Relaxed structures from a DFT study of interstitial H in amorphous In-Ga-Zn oxide (In:Ga:Zn = 2:1:2)

They can include metastable forms and reference structures, such as a clean host or a free molecule. Learned potentials proposed many of the starting structures, and made any amorphous part.

A periodic cell (Ga14HIn28O91Zn28, charge +1), relaxed in r2SCAN:
162
Lattice="12.817 0 0 0 12.817 0 0 0 12.817" pbc="T T T"
Zn 6.246 0.755 0.068
In 3.557 1.793 0.124
O 2.186 5.941 0.126
Ga 3.228 7.481 0.118
Zn 8.315 7.914 0.091
O 2.31 9.017 0.203
Ga 0.698 12.76 0.158
O 5.861 8.947 0.413
Zn 10.661 10.975 0.646
O 7.014 11.813 0.631
O 8.803 9.64 0.726
O 7.59 6.236 0.822
O 11.922 9.467 0.843
O 2.37 3.362 0.882
O 11.915 12.487 0.941
O 2.159 0.544 1.137
O 12.246 2.783 1.154
Zn 10.98 7.799 1.174
O 4.135 11.129 1.321
O 9.144 1.378 1.413
O 5.23 1.811 1.431
Zn 11.04 4.375 1.388
O 12.031 6.091 1.434
Ga 5.851 10.508 1.395
Zn 5.859 7.266 1.479
Zn 11.137 1.216 1.68
Zn 3.018 5.107 1.784
O 3.931 7.093 1.819
Zn 8.254 12.421 1.998
Ga 1.06 2.967 2.054
Ga 2.88 12.051 2.238
Zn 0.112 9.676 2.465
O 9.746 11.213 2.541
O 1.282 11.21 2.593
O 9.748 7.908 2.651
Ga 8.823 9.558 2.709
Ga 5.526 2.973 2.787
In 8.126 5.613 2.792
O 6.999 10.124 2.785
O 9.885 4.157 2.938
O 4.446 4.471 2.897
O 7.22 3.683 3.034
O 1.308 4.676 3.013
O 1.145 8.209 3.117
In 0.265 6.425 3.228
Zn 3.076 8.298 3.265
In 8.763 2.242 3.407
O 6.431 7.001 3.374
O 10.71 1.202 3.607
O 1.303 2.046 3.638
O 7.677 0.4 3.653
O 4.272 9.637 3.966
O 3.009 12.541 4.016
O 12.099 10.319 4.201
In 10.754 11.976 4.209
In 4.848 5.845 4.394
In 6.271 9.041 4.383
Ga 1.008 11.636 4.357
Zn 12.356 1.701 4.529
O 5.306 2.248 4.497
Zn 10.172 7.615 4.531
O 8.959 6.039 4.702
O 8.6 9.139 4.702
In 3.333 1.667 4.809
Zn 1.137 3.875 4.799
O 11.778 6.101 4.796
O 3.215 6.994 4.772
In 10.33 4.435 5.018
Ga 7.469 12.249 5.193
O 12.605 12.746 5.191
O 8.736 2.943 5.481
Zn 6.666 3.319 5.542
O 12.171 3.359 5.456
In 3.837 11.069 5.46
O 6.155 10.959 5.565
O 2.709 3.417 5.699
O 1.719 10.613 5.691
O 9.264 11.846 5.668
O 6.245 5.233 5.801
Zn 7.635 6.731 5.817
In 12.742 9.505 6.066
O 6.154 7.974 6.201
O 10.91 8.222 6.263
O 3.807 0.261 6.439
In 9.569 9.903 6.478
O 7.31 0.628 6.593
In 2.946 7.707 6.731
O 0.864 7.804 6.746
In 12.119 6.423 6.918
O 3.86 9.649 7.15
In 9.06 1.524 7.177
O 11.079 1.572 7.202
O 10.664 4.751 7.181
O 11.457 10.8 7.175
Zn 12.101 12.684 7.224
O 3.811 5.917 7.312
O 6.028 3.003 7.429
In 5.483 0.892 7.511
Ga 11.945 3.228 7.45
O 0.587 4.574 7.498
In 5.99 9.688 7.481
In 2.705 4.18 7.628
In 5.831 6.126 7.81
O 7.999 6.425 7.794
Zn 2.554 0.71 7.932
H 6.893 3.039 7.906
O 8.111 9.87 7.977
O 0.722 0.573 8.226
O 5.779 11.649 8.344
O 3.463 2.383 8.351
In 9.13 4.828 8.586
O 8.384 2.939 8.655
O 2.731 7.881 9.006
O 6.051 8.121 9.008
In 2.867 10.014 9.039
Zn 7.68 11.521 9.04
O 12.318 6.492 9.098
Zn 11.568 10.172 9.086
O 8.879 0.207 9.224
In 8.277 8.067 9.241
O 0.747 9.937 9.303
O 2.939 12.123 9.335
O 11.987 3.388 9.357
O 10.312 8.744 9.393
Ga 0.358 4.846 9.518
O 5.303 5.124 9.542
O 5.826 1.273 9.585
Zn 0.881 7.93 9.553
In 4.833 3.132 9.749
O 2.23 4.947 9.693
Zn 3.691 6.33 9.903
O 11.62 11.938 9.873
Zn 7.718 1.647 10.006
In 0.863 12.331 10.042
O 9.197 6.02 10.243
In 4.959 12.144 10.278
In 10.978 7.252 10.628
Ga 10.163 12.715 10.585
O 4.13 10.171 10.77
O 6.837 11.11 10.769
In 5.654 8.744 11.061
O 7.784 8.687 11.197
O 10.37 1.538 11.44
In 12.105 2.688 11.417
O 0.078 7.756 11.406
O 0.668 1.127 11.515
O 3.808 3.212 11.482
O 0.208 4.573 11.474
O 4.362 7.17 11.529
Zn 2.305 4.352 11.738
O 7.46 1.914 11.874
O 9.585 11.573 11.897
O 1.287 11.299 11.955
O 4.545 0.186 12.068
Ga 8.005 10.651 12.121
Zn 8.892 5.486 12.167
Zn 0.56 9.44 12.322
Zn 3.191 10.656 12.445
O 10.089 7.047 12.476
Ga 9.073 2.247 12.609
Zn 0.301 6.206 12.63
O 9.832 3.921 12.691

A periodic cell (Ga14In28O91Zn28), relaxed in r2SCAN:
161
Lattice="12.817 0 0 0 12.817 0 0 0 12.817" pbc="T T T"
Zn 6.237 0.747 0.016
O 2.189 5.954 0.126
Ga 3.25 7.484 0.107
Zn 8.367 7.92 0.102
Ga 0.693 12.754 0.146
In 3.531 1.776 0.155
O 2.324 9.02 0.217
O 5.864 8.982 0.409
Zn 10.662 10.967 0.642
O 7.033 11.823 0.608
O 8.842 9.652 0.742
O 7.614 6.248 0.804
O 2.33 3.353 0.891
O 11.933 9.459 0.866
O 11.917 12.477 0.933
O 2.149 0.514 1.143
O 12.229 2.79 1.161
Zn 10.991 7.788 1.194
O 4.147 11.16 1.303
O 9.158 1.387 1.393
O 5.233 1.78 1.406
Zn 11.027 4.387 1.376
O 12.051 6.087 1.444
Zn 5.878 7.283 1.424
Ga 5.864 10.54 1.388
Zn 11.141 1.204 1.673
Zn 3.008 5.093 1.756
O 3.947 7.1 1.821
Zn 8.264 12.433 1.981
Ga 1.032 2.98 2.074
Ga 2.879 12.025 2.25
Zn 0.102 9.667 2.502
O 9.77 11.24 2.541
O 1.284 11.191 2.613
Ga 5.559 2.972 2.732
O 9.736 7.886 2.652
Ga 8.857 9.578 2.713
O 4.455 4.456 2.83
In 8.139 5.65 2.808
O 7.024 10.158 2.767
O 7.254 3.684 2.891
O 9.895 4.214 2.945
O 1.32 4.682 3.041
In 0.264 6.423 3.247
O 1.153 8.206 3.15
O 6.461 7.044 3.308
Zn 3.085 8.304 3.288
In 8.779 2.272 3.377
O 7.705 0.42 3.636
O 10.711 1.214 3.596
O 1.288 2.046 3.642
O 4.266 9.678 3.937
O 3.004 12.54 4.017
O 12.105 10.33 4.232
In 10.738 11.992 4.234
In 4.893 5.877 4.264
O 5.312 2.219 4.419
In 6.282 9.098 4.356
Ga 0.998 11.647 4.371
Zn 12.333 1.726 4.546
Zn 10.148 7.646 4.562
O 8.69 9.231 4.673
In 3.349 1.662 4.786
Zn 1.147 3.865 4.821
O 8.926 6.086 4.756
O 11.765 6.128 4.801
O 3.279 6.984 4.795
In 10.309 4.478 5.036
Ga 7.459 12.306 5.194
O 12.594 12.766 5.189
O 8.757 2.953 5.451
O 12.16 3.393 5.452
O 6.155 11.009 5.54
In 3.851 11.082 5.474
Zn 6.672 3.149 5.577
O 6.288 5.142 5.594
O 1.724 10.661 5.722
O 9.255 11.921 5.719
O 2.673 3.339 5.759
Zn 7.557 6.718 5.897
O 6.188 8.049 6.117
In 12.79 9.494 6.094
O 10.944 8.24 6.287
O 3.823 0.288 6.436
O 7.26 0.773 6.514
In 9.596 9.942 6.49
O 0.939 7.773 6.717
In 3.057 7.618 6.781
In 12.149 6.438 6.917
O 3.865 9.631 7.134
In 9.049 1.552 7.179
O 11.081 1.587 7.176
O 10.676 4.784 7.19
O 11.483 10.81 7.173
Zn 12.091 12.699 7.22
O 5.886 3.106 7.397
O 3.864 5.795 7.404
In 5.473 1.016 7.526
Ga 11.933 3.243 7.451
O 0.589 4.569 7.51
In 5.998 9.679 7.475
In 2.678 4.096 7.692
In 5.875 5.222 7.684
O 7.835 6.265 7.832
Zn 2.543 0.668 7.894
O 8.129 9.865 7.955
O 0.712 0.581 8.225
O 5.787 11.684 8.304
O 3.403 2.323 8.491
In 9.149 4.818 8.612
O 8.577 2.903 8.731
O 2.765 7.852 9
In 2.87 9.989 9.016
Zn 7.662 11.497 9.037
O 12.327 6.5 9.102
O 6.072 8.292 9.081
Zn 11.561 10.152 9.079
O 8.875 0.173 9.206
In 8.196 8.025 9.235
O 0.745 9.894 9.266
O 2.917 12.094 9.305
O 11.99 3.394 9.363
O 10.274 8.738 9.36
Ga 0.359 4.853 9.531
O 5.856 1.25 9.6
Zn 0.914 7.903 9.56
O 2.229 4.959 9.723
O 5.35 5.031 9.663
Zn 3.825 6.333 9.834
In 4.83 3.049 9.856
O 11.626 11.917 9.875
Zn 7.742 1.681 9.969
In 0.863 12.33 10.032
O 9.184 6.068 10.235
In 4.948 12.133 10.237
In 10.971 7.288 10.614
Ga 10.157 12.703 10.564
O 4.095 10.189 10.77
O 6.815 11.102 10.774
In 5.671 8.811 11.072
O 7.839 8.72 11.232
O 10.379 1.516 11.438
In 12.097 2.69 11.416
O 0.082 7.765 11.405
O 0.666 1.127 11.511
O 0.195 4.577 11.486
O 4.39 7.194 11.522
O 3.814 3.232 11.57
Zn 2.304 4.373 11.725
O 7.463 1.917 11.85
O 1.276 11.291 11.944
O 9.594 11.556 11.878
O 4.523 0.206 12.018
Ga 8.022 10.621 12.097
Zn 8.892 5.495 12.157
Zn 0.569 9.432 12.343
Zn 3.186 10.669 12.44
O 10.131 7.03 12.479
Ga 9.074 2.248 12.586
Zn 0.299 6.215 12.627
O 9.844 3.921 12.659

A periodic cell (Ga14In28O91Zn28), relaxed in HSE06:
161
Lattice="12.817 0 0 0 12.817 0 0 0 12.817" pbc="T T T"
Zn 6.251 0.76 0.008
O 2.187 5.938 0.117
Ga 3.253 7.461 0.096
Zn 8.363 7.932 0.099
Ga 0.706 12.744 0.141
In 3.538 1.769 0.173
O 2.326 8.991 0.187
O 5.86 8.986 0.407
O 7.032 11.833 0.623
O 8.828 9.661 0.746
Zn 10.675 10.969 0.651
O 7.617 6.257 0.823
O 2.34 3.335 0.922
O 11.943 9.457 0.874
O 11.936 12.481 0.937
O 2.166 0.492 1.134
O 12.23 2.798 1.202
Zn 10.983 7.789 1.175
O 4.15 11.162 1.305
O 9.162 1.401 1.393
O 5.248 1.811 1.387
Zn 11.016 4.376 1.375
O 12.043 6.084 1.432
Zn 5.875 7.288 1.43
Ga 5.869 10.544 1.383
Zn 11.148 1.207 1.667
Zn 3.006 5.082 1.756
O 3.942 7.098 1.812
Zn 8.271 12.442 1.992
Ga 1.029 2.993 2.094
Ga 2.889 12.024 2.266
Zn 0.122 9.665 2.509
O 9.771 11.238 2.541
O 9.757 7.913 2.649
O 1.303 11.188 2.633
Ga 5.551 2.981 2.727
Ga 8.856 9.58 2.716
O 4.476 4.48 2.825
In 8.117 5.636 2.815
O 7.018 10.144 2.766
O 7.247 3.676 2.941
O 9.879 4.219 2.952
O 1.313 4.695 3.053
O 1.147 8.176 3.138
In 0.235 6.416 3.232
O 6.457 7.046 3.314
Zn 3.079 8.296 3.302
In 8.793 2.271 3.377
O 7.717 0.431 3.65
O 10.708 1.198 3.591
O 1.283 2.055 3.655
O 4.258 9.683 3.957
O 3.014 12.548 4.031
O 12.122 10.337 4.239
In 10.75 11.983 4.22
In 4.895 5.897 4.25
O 5.285 2.215 4.397
In 6.271 9.12 4.361
Ga 0.996 11.643 4.381
Zn 12.324 1.725 4.536
Zn 10.128 7.649 4.559
O 8.909 6.086 4.75
O 8.692 9.225 4.672
In 3.35 1.654 4.821
Zn 1.14 3.857 4.824
O 11.764 6.126 4.799
O 3.306 6.998 4.822
In 10.301 4.496 5.028
Ga 7.489 12.293 5.195
O 12.589 12.764 5.182
O 8.762 2.964 5.442
O 12.138 3.396 5.444
Zn 6.662 3.173 5.517
O 6.156 11.025 5.537
In 3.846 11.082 5.485
O 6.257 5.157 5.596
O 1.724 10.663 5.728
O 9.276 11.873 5.678
O 2.65 3.317 5.78
Zn 7.535 6.715 5.906
O 6.207 8.087 6.113
In 12.79 9.501 6.097
O 10.951 8.242 6.279
O 3.841 0.288 6.457
In 9.6 9.93 6.482
O 7.322 0.72 6.551
O 0.938 7.785 6.711
In 3.055 7.624 6.794
In 12.152 6.452 6.905
O 3.87 9.634 7.145
In 9.05 1.614 7.18
O 11.073 1.602 7.181
O 10.663 4.801 7.186
O 11.484 10.799 7.175
Zn 12.092 12.706 7.208
O 5.898 3.064 7.329
Ga 11.919 3.267 7.426
O 3.858 5.799 7.427
In 5.518 0.989 7.507
O 0.578 4.595 7.486
In 6.007 9.69 7.476
In 2.657 4.115 7.688
In 5.856 5.157 7.675
O 7.791 6.253 7.841
Zn 2.564 0.674 7.941
O 8.141 9.868 7.947
O 0.726 0.511 8.235
O 5.799 11.679 8.315
O 3.364 2.362 8.501
In 9.131 4.845 8.595
O 8.574 2.935 8.73
O 2.763 7.862 8.996
In 2.887 9.987 9.026
Zn 7.679 11.503 9.039
O 12.318 6.505 9.091
O 6.085 8.326 9.088
Zn 11.557 10.159 9.078
O 8.883 0.186 9.236
In 8.189 8.043 9.24
O 12.021 3.385 9.33
O 0.761 9.903 9.286
O 2.934 12.08 9.328
O 10.263 8.738 9.363
Ga 0.35 4.864 9.515
O 5.845 1.26 9.575
O 5.331 4.971 9.642
Zn 0.913 7.909 9.563
O 2.208 4.971 9.716
Zn 3.83 6.321 9.817
In 4.781 3.013 9.875
O 11.622 11.903 9.911
Zn 7.736 1.688 9.96
In 0.864 12.281 10.032
O 9.185 6.077 10.216
In 4.964 12.127 10.243
In 10.961 7.292 10.6
Ga 10.158 12.707 10.584
O 4.114 10.188 10.774
O 6.833 11.127 10.783
In 5.67 8.803 11.077
O 7.825 8.725 11.23
In 12.129 2.651 11.342
O 10.399 1.53 11.446
O 0.063 7.747 11.398
O 0.67 1.099 11.496
O 0.181 4.546 11.469
O 4.394 7.186 11.51
O 3.772 3.207 11.575
Zn 2.283 4.362 11.717
O 7.483 1.924 11.842
O 1.28 11.279 11.949
O 9.595 11.57 11.902
O 4.547 0.242 11.996
Zn 8.884 5.507 12.149
Ga 8.023 10.638 12.109
Zn 0.567 9.413 12.345
Zn 3.186 10.644 12.446
O 10.119 7.045 12.456
Ga 9.083 2.259 12.586
Zn 0.295 6.191 12.615
O 9.806 3.938 12.681

A periodic cell (Ga14HIn28O91Zn28, charge +1), relaxed in r2SCAN:
162
Lattice="12.817 0 0 0 12.817 0 0 0 12.817" pbc="T T T"
Zn 6.261 0.761 0.032
O 2.173 5.946 0.144
Ga 3.236 7.473 0.123
Zn 8.351 7.916 0.096
Ga 0.69 12.755 0.143
In 3.542 1.774 0.19
O 2.306 9.006 0.229
O 5.86 8.971 0.401
Zn 10.657 10.963 0.641
O 7.033 11.822 0.603
O 8.835 9.649 0.737
O 7.611 6.233 0.804
O 2.337 3.348 0.914
O 11.919 9.452 0.868
O 11.909 12.475 0.919
O 2.15 0.505 1.139
O 12.228 2.783 1.171
Zn 10.973 7.786 1.202
O 4.147 11.167 1.274
O 9.152 1.385 1.392
O 5.256 1.794 1.428
Zn 11.038 4.385 1.38
O 12.042 6.091 1.449
Zn 5.872 7.283 1.429
Ga 5.86 10.534 1.376
Zn 11.143 1.195 1.676
Zn 3.001 5.091 1.775
O 3.943 7.093 1.834
Zn 8.253 12.423 1.989
Ga 1.028 2.978 2.086
Ga 2.875 12.008 2.242
Zn 0.092 9.664 2.498
O 9.762 11.24 2.547
O 1.275 11.187 2.607
O 9.709 7.877 2.656
Ga 8.846 9.579 2.709
Ga 5.543 2.97 2.773
In 8.147 5.663 2.806
O 7.016 10.159 2.764
O 9.881 4.207 2.931
O 4.449 4.46 2.851
O 7.229 3.696 3.041
O 1.309 4.677 3.052
In 0.262 6.425 3.249
O 1.142 8.212 3.165
O 6.465 7.051 3.313
Zn 3.071 8.309 3.29
In 8.793 2.263 3.372
O 7.693 0.424 3.636
O 10.716 1.206 3.597
O 1.295 2.039 3.649
O 4.267 9.675 3.927
O 3.008 12.529 4.005
O 12.093 10.334 4.228
In 10.729 11.99 4.245
In 4.886 5.901 4.263
In 6.279 9.101 4.358
Ga 0.988 11.638 4.364
Zn 12.342 1.716 4.548
O 5.29 2.242 4.479
Zn 10.147 7.65 4.562
O 8.689 9.254 4.679
In 3.318 1.651 4.78
Zn 1.141 3.87 4.831
O 8.934 6.075 4.754
O 11.762 6.125 4.804
O 3.266 6.996 4.801
In 10.32 4.468 5.023
Ga 7.43 12.313 5.191
O 12.595 12.76 5.199
O 8.784 2.929 5.453
Zn 6.737 3.249 5.451
O 12.157 3.381 5.453
O 6.148 11.004 5.547
In 3.837 11.068 5.463
O 6.252 5.18 5.638
O 1.716 10.649 5.714
O 2.656 3.325 5.776
O 9.242 11.976 5.751
Zn 7.586 6.733 5.885
O 6.198 8.04 6.125
In 12.778 9.491 6.084
O 10.929 8.244 6.287
O 3.803 0.265 6.423
O 7.222 0.785 6.514
In 9.592 9.959 6.492
O 0.917 7.773 6.726
In 3.025 7.629 6.782
In 12.13 6.443 6.92
In 9.082 1.45 7.129
O 3.862 9.628 7.138
O 11.097 1.573 7.202
O 10.677 4.778 7.179
O 11.481 10.816 7.167
Zn 12.131 12.695 7.236
O 6.145 3.184 7.442
O 3.839 5.803 7.399
In 5.44 0.969 7.521
Ga 11.931 3.236 7.453
O 0.582 4.543 7.528
In 5.992 9.669 7.481
In 2.675 4.093 7.698
In 5.867 5.446 7.722
O 7.882 6.271 7.834
Zn 2.555 0.68 7.898
H 7.021 3.072 7.912
O 8.122 9.864 7.957
O 0.731 0.637 8.243
O 5.782 11.676 8.312
O 3.595 2.318 8.355
O 8.447 2.9 8.624
In 9.195 4.795 8.625
O 2.755 7.849 9.008
In 2.871 9.995 9.02
Zn 7.668 11.493 9.031
O 12.323 6.502 9.101
O 6.071 8.234 9.062
Zn 11.568 10.149 9.072
O 8.896 0.167 9.179
In 8.214 8.029 9.233
O 0.751 9.905 9.258
O 2.929 12.11 9.311
O 11.907 3.431 9.373
O 10.278 8.738 9.364
Ga 0.336 4.849 9.533
O 5.894 1.274 9.562
Zn 0.902 7.915 9.555
O 2.219 4.908 9.716
O 5.317 5.018 9.651
O 11.642 11.925 9.843
In 4.836 3.037 9.914
Zn 3.764 6.31 9.871
Zn 7.785 1.631 9.985
In 0.872 12.344 10.037
O 9.198 6.037 10.243
In 4.962 12.131 10.251
In 10.97 7.284 10.621
Ga 10.175 12.686 10.554
O 4.107 10.183 10.769
O 6.831 11.119 10.765
In 5.659 8.773 11.062
O 7.822 8.713 11.222
O 10.354 1.514 11.407
In 12.07 2.697 11.421
O 0.078 7.767 11.402
O 0.646 1.135 11.512
O 0.188 4.578 11.488
O 4.368 7.175 11.531
O 3.758 3.21 11.57
O 7.464 1.944 11.842
Zn 2.26 4.353 11.759
O 1.276 11.29 11.941
O 9.603 11.541 11.861
O 4.565 0.269 11.997
Ga 8.022 10.621 12.093
Zn 8.903 5.483 12.17
Zn 0.556 9.433 12.347
Zn 3.174 10.635 12.436
O 10.118 7.034 12.481
Ga 9.08 2.246 12.587
O 9.873 3.909 12.647
Zn 0.289 6.226 12.632

A periodic cell (Ga14HIn28O91Zn28, charge +1), relaxed in HSE06:
162
Lattice="12.817 0 0 0 12.817 0 0 0 12.817" pbc="T T T"
Zn 6.274 0.774 0.025
O 2.173 5.928 0.128
Ga 3.238 7.448 0.111
Zn 8.344 7.931 0.096
Ga 0.705 12.744 0.14
In 3.551 1.766 0.201
O 2.308 8.976 0.196
O 5.858 8.972 0.403
O 7.031 11.831 0.621
O 8.823 9.662 0.74
Zn 10.669 10.967 0.65
O 7.611 6.245 0.827
O 2.35 3.333 0.939
O 11.928 9.451 0.875
O 11.929 12.479 0.924
O 2.169 0.486 1.131
O 12.234 2.792 1.213
Zn 10.963 7.787 1.179
O 4.149 11.162 1.283
O 9.158 1.399 1.395
O 5.267 1.823 1.413
Zn 11.024 4.372 1.378
O 12.032 6.088 1.435
Zn 5.867 7.284 1.44
Ga 5.866 10.535 1.373
Zn 11.152 1.199 1.671
Zn 3.002 5.084 1.774
O 3.934 7.091 1.824
Zn 8.261 12.434 2
Ga 1.031 2.991 2.102
Ga 2.884 12.008 2.257
Zn 0.108 9.663 2.505
O 9.762 11.24 2.55
O 1.293 11.184 2.624
O 9.73 7.905 2.652
Ga 8.847 9.582 2.712
Ga 5.535 2.978 2.771
O 4.473 4.484 2.845
In 8.125 5.647 2.814
O 7.01 10.141 2.763
O 9.865 4.212 2.942
O 7.225 3.685 3.08
O 1.305 4.692 3.06
In 0.231 6.417 3.231
O 1.132 8.183 3.157
O 6.459 7.05 3.325
Zn 3.063 8.3 3.305
In 8.807 2.261 3.376
O 10.715 1.191 3.594
O 7.704 0.435 3.651
O 1.296 2.05 3.663
O 4.257 9.679 3.949
O 3.011 12.537 4.019
O 12.104 10.34 4.234
In 10.737 11.984 4.234
In 4.885 5.916 4.256
In 6.266 9.122 4.363
Ga 0.989 11.636 4.373
Zn 12.336 1.715 4.538
O 5.264 2.246 4.465
Zn 10.129 7.654 4.558
O 8.918 6.077 4.748
O 8.692 9.249 4.679
In 3.318 1.646 4.809
Zn 1.135 3.868 4.833
O 11.763 6.121 4.803
O 3.292 7.009 4.829
In 10.311 4.485 5.019
Ga 7.458 12.306 5.197
O 12.593 12.758 5.191
O 8.792 2.937 5.448
Zn 6.733 3.266 5.409
O 12.138 3.385 5.444
O 6.148 11.022 5.546
In 3.83 11.068 5.475
O 6.227 5.19 5.64
O 1.715 10.648 5.716
O 9.261 11.935 5.72
O 2.639 3.311 5.789
Zn 7.563 6.739 5.885
O 6.208 8.078 6.12
In 12.776 9.496 6.082
O 10.936 8.245 6.278
O 3.82 0.267 6.44
O 7.269 0.75 6.546
In 9.595 9.949 6.484
O 0.916 7.787 6.724
In 3.022 7.639 6.795
In 12.136 6.453 6.909
In 9.085 1.503 7.139
O 11.093 1.586 7.203
O 10.664 4.793 7.179
O 3.865 9.633 7.151
O 11.483 10.802 7.17
Zn 12.131 12.698 7.221
O 6.145 3.153 7.393
Ga 11.922 3.259 7.425
O 3.831 5.814 7.422
In 5.471 0.936 7.513
O 0.577 4.572 7.497
In 5.999 9.683 7.481
In 2.661 4.106 7.69
In 5.847 5.392 7.709
O 7.834 6.274 7.839
Zn 2.573 0.678 7.943
H 7.005 3.057 7.88
O 8.133 9.873 7.948
O 0.744 0.557 8.255
O 5.791 11.674 8.323
O 3.563 2.342 8.358
O 8.433 2.933 8.614
In 9.16 4.827 8.597
O 2.75 7.859 9.007
In 2.889 9.99 9.036
Zn 7.685 11.503 9.033
O 12.318 6.501 9.091
O 6.082 8.28 9.073
Zn 11.562 10.153 9.072
O 8.905 0.189 9.201
In 8.203 8.054 9.238
O 11.962 3.407 9.337
O 0.767 9.919 9.288
O 2.949 12.091 9.336
O 10.268 8.732 9.364
O 5.881 1.286 9.543
Ga 0.337 4.856 9.514
O 5.307 4.972 9.629
Zn 0.897 7.922 9.56
O 2.208 4.91 9.704
In 4.792 3.012 9.916
Zn 3.768 6.302 9.852
O 11.633 11.908 9.881
Zn 7.773 1.646 9.976
In 0.872 12.283 10.038
O 9.197 6.04 10.222
In 4.977 12.123 10.262
In 10.958 7.28 10.604
Ga 10.174 12.696 10.573
O 4.129 10.18 10.777
O 6.855 11.156 10.774
In 5.659 8.763 11.072
O 7.808 8.724 11.221
In 12.114 2.652 11.341
O 10.379 1.532 11.416
O 0.055 7.747 11.396
O 0.658 1.101 11.495
O 0.18 4.543 11.469
O 4.374 7.166 11.519
O 3.726 3.179 11.565
O 7.487 1.946 11.837
Zn 2.247 4.336 11.753
O 1.281 11.275 11.95
O 9.602 11.563 11.885
O 4.586 0.293 11.983
Ga 8.024 10.642 12.105
Zn 8.889 5.497 12.161
Zn 0.552 9.412 12.349
Zn 3.174 10.612 12.445
O 10.101 7.048 12.455
Ga 9.092 2.257 12.588
Zn 0.286 6.198 12.618
O 9.827 3.929 12.676

A periodic cell (Ga14HIn28O91Zn28, charge +1), relaxed in r2SCAN:
162
Lattice="12.817 0 0 0 12.817 0 0 0 12.817" pbc="T T T"
Zn 6.258 0.756 0.07
In 3.567 1.812 0.117
O 2.193 5.945 0.133
Ga 3.238 7.482 0.122
Zn 8.321 7.905 0.102
O 2.313 9.014 0.214
Ga 0.716 12.761 0.161
O 5.873 8.944 0.427
Zn 10.677 10.974 0.647
O 7.021 11.811 0.636
O 8.81 9.631 0.735
O 7.592 6.229 0.83
O 11.931 9.462 0.845
O 2.38 3.371 0.89
O 11.931 12.486 0.941
O 2.175 0.555 1.141
O 12.268 2.783 1.174
Zn 10.991 7.793 1.185
O 4.146 11.133 1.319
O 9.161 1.374 1.405
O 5.248 1.827 1.413
Zn 11.054 4.373 1.383
O 12.045 6.089 1.449
Ga 5.86 10.507 1.407
Zn 5.868 7.255 1.49
Zn 11.156 1.218 1.675
Zn 3.035 5.112 1.789
O 3.942 7.093 1.819
Zn 8.275 12.42 1.987
Ga 1.081 2.971 2.073
Ga 2.891 12.054 2.236
Zn 0.133 9.666 2.461
O 9.761 11.207 2.538
O 1.293 11.21 2.585
O 9.752 7.904 2.655
Ga 8.832 9.556 2.714
Ga 5.539 2.976 2.779
In 8.138 5.604 2.793
O 7.01 10.132 2.797
O 9.904 4.153 2.939
O 4.465 4.479 2.9
O 7.236 3.677 3.05
O 1.333 4.673 3.04
O 1.159 8.203 3.124
In 0.281 6.418 3.244
Zn 3.092 8.289 3.267
In 8.79 2.238 3.395
O 6.439 6.989 3.392
O 7.702 0.399 3.641
O 10.736 1.203 3.605
O 1.34 2.052 3.663
O 4.289 9.63 3.967
O 3.019 12.527 4.019
O 12.115 10.314 4.196
In 10.775 11.975 4.199
In 4.861 5.827 4.423
In 6.285 9.032 4.386
Ga 1.02 11.624 4.353
Zn 12.374 1.704 4.545
O 5.312 2.23 4.467
Zn 10.174 7.606 4.533
O 8.966 6.025 4.704
O 8.596 9.122 4.708
In 3.349 1.654 4.806
Zn 1.198 3.865 4.827
O 11.778 6.111 4.8
O 3.226 6.986 4.772
In 10.355 4.433 5.016
Ga 7.502 12.238 5.173
O 12.622 12.741 5.186
O 8.764 2.936 5.475
Zn 6.753 3.278 5.533
O 12.207 3.367 5.463
In 3.841 11.059 5.458
O 6.169 10.967 5.575
O 9.282 11.815 5.645
O 1.729 10.592 5.682
O 2.768 3.41 5.758
O 6.256 5.19 5.828
Zn 7.635 6.705 5.815
In 12.746 9.502 6.066
O 6.147 7.95 6.2
O 10.911 8.221 6.266
O 3.797 0.253 6.455
In 9.574 9.893 6.481
O 7.355 0.639 6.561
In 2.945 7.714 6.726
O 0.862 7.802 6.755
H 4.854 3.149 6.854
In 12.102 6.432 6.929
O 3.873 9.649 7.149
In 9.067 1.557 7.211
O 11.091 1.576 7.194
O 5.707 2.888 7.23
O 10.651 4.747 7.185
O 11.464 10.795 7.177
Zn 12.105 12.681 7.217
O 3.81 5.918 7.295
In 5.541 0.755 7.487
Ga 11.938 3.238 7.457
O 0.552 4.616 7.509
In 6.003 9.663 7.478
In 2.629 4.245 7.685
In 5.83 6.144 7.817
O 7.999 6.434 7.792
Zn 2.567 0.748 7.957
O 8.118 9.853 7.982
O 0.731 0.537 8.223
O 5.807 11.603 8.366
O 3.286 2.463 8.481
In 9.092 4.818 8.584
O 8.399 2.933 8.666
O 2.74 7.889 9.002
O 6.054 8.114 9.018
In 2.876 10.019 9.038
O 12.295 6.512 9.11
Zn 11.577 10.178 9.091
Zn 7.711 11.484 9.075
O 8.872 0.197 9.237
In 8.286 8.054 9.252
O 0.758 9.94 9.315
O 2.961 12.127 9.335
O 12.004 3.382 9.363
O 10.312 8.761 9.408
O 5.812 1.26 9.539
O 5.282 5.105 9.515
Ga 0.32 4.872 9.554
Zn 0.891 7.928 9.558
In 4.825 3.109 9.731
O 2.186 5.03 9.731
Zn 3.702 6.347 9.918
O 11.623 11.936 9.891
Zn 7.698 1.679 9.978
In 0.872 12.322 10.042
O 9.191 6.029 10.239
In 4.964 12.138 10.29
In 10.974 7.269 10.643
Ga 10.162 12.716 10.591
O 4.132 10.168 10.777
O 6.833 11.083 10.787
In 5.669 8.755 11.073
O 7.796 8.675 11.206
O 10.388 1.534 11.448
In 12.124 2.674 11.417
O 0.084 7.756 11.411
O 0.691 1.123 11.516
O 3.839 3.247 11.493
O 0.189 4.573 11.497
O 4.378 7.176 11.538
Zn 2.316 4.367 11.735
O 7.47 1.898 11.858
O 9.587 11.574 11.908
O 1.3 11.297 11.959
O 4.556 0.205 12.064
Ga 8.013 10.645 12.138
Zn 8.895 5.481 12.159
Zn 0.568 9.44 12.321
O 10.096 7.036 12.489
Zn 3.196 10.647 12.452
Ga 9.078 2.243 12.598
Zn 0.309 6.212 12.642
O 9.827 3.92 12.701
